Relaxed structures from a DFT study of one Co atom on free-standing monolayer h-BN with a six-atom hole (one ring)

They can include metastable forms and reference structures, such as a clean host or a free molecule. Learned potentials proposed many of the starting structures, and made any amorphous part.

A slab (33 B, 1 Co and 33 N atoms, net moment 3 μB), relaxed in r2SCAN+rVV10:
67
Lattice="14.9964 0 0 -7.4982 12.9873 0 0 0 14" pbc="T T F"
N 3.722 0.707 6.993
N 6.245 0.71 6.998
N 8.763 0.714 7.009
N 11.289 0.724 7.019
Co -0.242 0.952 7.016
B 4.99 1.422 6.998
B 7.501 1.423 7.004
B 10.014 1.433 7.014
B 2.54 1.462 7.003
B 12.476 1.487 7.021
N -0.028 2.831 7.025
N 2.482 2.87 7.013
N 4.989 2.869 7.003
N 7.496 2.871 7.004
N 9.999 2.877 7.012
N 12.494 2.898 7.023
B -1.237 3.597 7.022
B 1.21 3.564 7.02
B 3.744 3.593 7.01
B 6.243 3.585 7.003
B 8.744 3.589 7.006
B 11.235 3.61 7.014
N -1.247 5.043 7.018
N 1.239 5.022 7.02
N 3.741 5.033 7.012
N 6.243 5.031 7.002
N 8.747 5.035 7.001
N 11.248 5.046 7.008
B 4.989 5.748 7.006
B 7.495 5.741 6.998
B -2.494 5.768 7.01
B 0.001 5.764 7.017
B 2.488 5.755 7.016
B 10.001 5.755 7
N -2.494 7.209 7.002
N 0.006 7.207 7.013
N 2.501 7.204 7.014
N 4.991 7.195 7.005
N 7.498 7.192 6.992
N 10.009 7.197 6.991
B -3.736 7.943 6.992
B -1.241 7.935 7.005
B 1.253 7.935 7.012
B 3.744 7.943 7.01
B 6.232 7.883 6.998
B 8.768 7.882 6.985
N -3.741 9.375 6.985
N -1.24 9.373 6.999
N 1.26 9.376 7.01
N 3.762 9.384 7.01
N 6.226 9.362 6.995
N 8.786 9.356 6.975
B 7.509 9.735 6.984
B -2.493 10.1 6.99
B 0.009 10.097 7.004
B 2.512 10.106 7.011
B -4.964 10.177 6.978
B 4.989 10.187 7.007
N -2.509 11.538 6.989
N 0.01 11.539 7.002
N 2.531 11.546 7.012
N -5.053 11.555 6.978
N 5.075 11.577 7.013
B -3.821 12.219 6.985
B -1.257 12.248 6.996
B 3.835 12.242 7.015
B 1.273 12.253 7.008

A slab (33 B, 1 Co and 33 N atoms, net moment 3 μB), relaxed in r2SCAN+rVV10:
67
Lattice="14.9964 0 0 -7.4982 12.9873 0 0 0 14" pbc="T T F"
N 6.24 0.73 6.998
N 8.728 0.718 7.006
N 11.209 0.687 7.009
Co 0.737 0.831 6.993
N 3.744 0.751 6.992
B 7.479 1.445 7.001
B 9.945 1.442 7.006
B 2.524 1.501 6.991
B 4.991 1.457 6.994
B 12.195 1.582 7.004
N 0.075 2.765 6.993
N 2.548 2.93 6.991
N 5.021 2.905 6.994
N 7.509 2.893 6.999
N 10.006 2.886 7.002
N 12.54 2.877 6.999
B -1.121 3.533 6.995
B 1.263 3.579 6.992
B 3.78 3.636 6.993
B 6.259 3.618 6.997
B 8.748 3.614 7
B 11.245 3.624 6.999
N -1.216 5.004 6.993
N 1.261 5.042 6.993
N 11.267 5.046 6.995
N 3.768 5.075 6.995
N 6.263 5.064 6.998
N 8.763 5.056 6.998
B -2.46 5.755 6.993
B 0.018 5.759 6.993
B 2.504 5.775 6.995
B 5.006 5.783 6.998
B 7.508 5.773 6.999
B 10.014 5.773 6.996
N -2.492 7.206 6.992
N -0.001 7.207 6.994
N 2.499 7.221 6.998
N 4.997 7.226 7.001
N 7.507 7.224 7
N 10.013 7.216 6.995
B -1.246 7.939 6.993
B 1.243 7.936 6.997
B 6.235 7.914 7.002
B 8.772 7.915 6.997
B -3.735 7.963 6.993
B 3.738 7.956 7.001
N -3.763 9.406 6.993
N -1.261 9.381 6.994
N 1.233 9.376 7
N 3.739 9.391 7.004
N 6.213 9.39 7.003
N 8.774 9.394 6.997
B 7.492 9.771 7
B -2.511 10.123 6.994
B -0.015 10.1 6.998
B 2.482 10.097 7.004
B -4.989 10.232 6.995
B 4.958 10.198 7.005
N -0.019 11.545 7.001
N 2.484 11.536 7.007
N -5.084 11.627 6.995
N -2.529 11.562 6.995
N 5.033 11.582 7.006
B 1.236 12.25 7.005
B 3.788 12.188 7.008
B -3.827 12.281 6.994
B -1.278 12.269 6.998

A slab (33 B and 33 N atoms), relaxed in r2SCAN+rVV10:
66
Lattice="14.9964 0 0 -7.4982 12.9873 0 0 0 14" pbc="T T F"
N 3.766 0.732 0.03
N 11.231 0.732 0.03
N 6.256 0.753 0.03
N 8.741 0.753 0.03
B 5.034 1.479 0.03
B 7.499 1.475 0.03
B 9.964 1.479 0.03
B 2.787 1.645 0.031
B 12.21 1.645 0.031
N 0 2.874 0.031
N 2.486 2.949 0.031
N 5.002 2.924 0.03
N 7.499 2.921 0.03
N 9.995 2.924 0.03
N 12.511 2.949 0.031
B -1.153 3.629 0.03
B 1.153 3.629 0.03
B 6.255 3.647 0.03
B 8.743 3.647 0.03
B 3.767 3.673 0.03
B 11.23 3.673 0.03
N -1.245 5.091 0.029
N 1.246 5.091 0.029
N 3.749 5.095 0.03
N 6.249 5.086 0.03
N 8.749 5.087 0.029
N 11.248 5.095 0.029
B -2.481 5.812 0.028
B 0 5.814 0.028
B 2.481 5.812 0.029
B 4.996 5.81 0.03
B 7.499 5.801 0.03
B 10.001 5.81 0.029
N 4.992 7.247 0.03
N 7.499 7.247 0.03
N 10.005 7.247 0.028
N -2.496 7.253 0.027
N 0 7.256 0.028
N 2.497 7.253 0.029
B 6.232 7.943 0.031
B 8.765 7.943 0.029
B -3.736 7.986 0.028
B -1.244 7.975 0.028
B 1.245 7.975 0.028
B 3.737 7.986 0.03
N -3.743 9.417 0.028
N -1.245 9.413 0.028
N 1.246 9.413 0.029
N 3.743 9.417 0.03
N 6.219 9.414 0.031
N 8.778 9.414 0.029
B 7.499 9.805 0.031
B -2.494 10.134 0.028
B 0 10.131 0.029
B 2.494 10.134 0.03
B -4.962 10.227 0.029
B 4.963 10.227 0.032
N -5.04 11.604 0.03
N -2.498 11.574 0.029
N 0 11.576 0.029
N 2.498 11.574 0.03
N 5.04 11.604 0.033
B -3.809 12.225 0.03
B 3.81 12.225 0.031
B -1.255 12.283 0.029
B 1.256 12.283 0.03
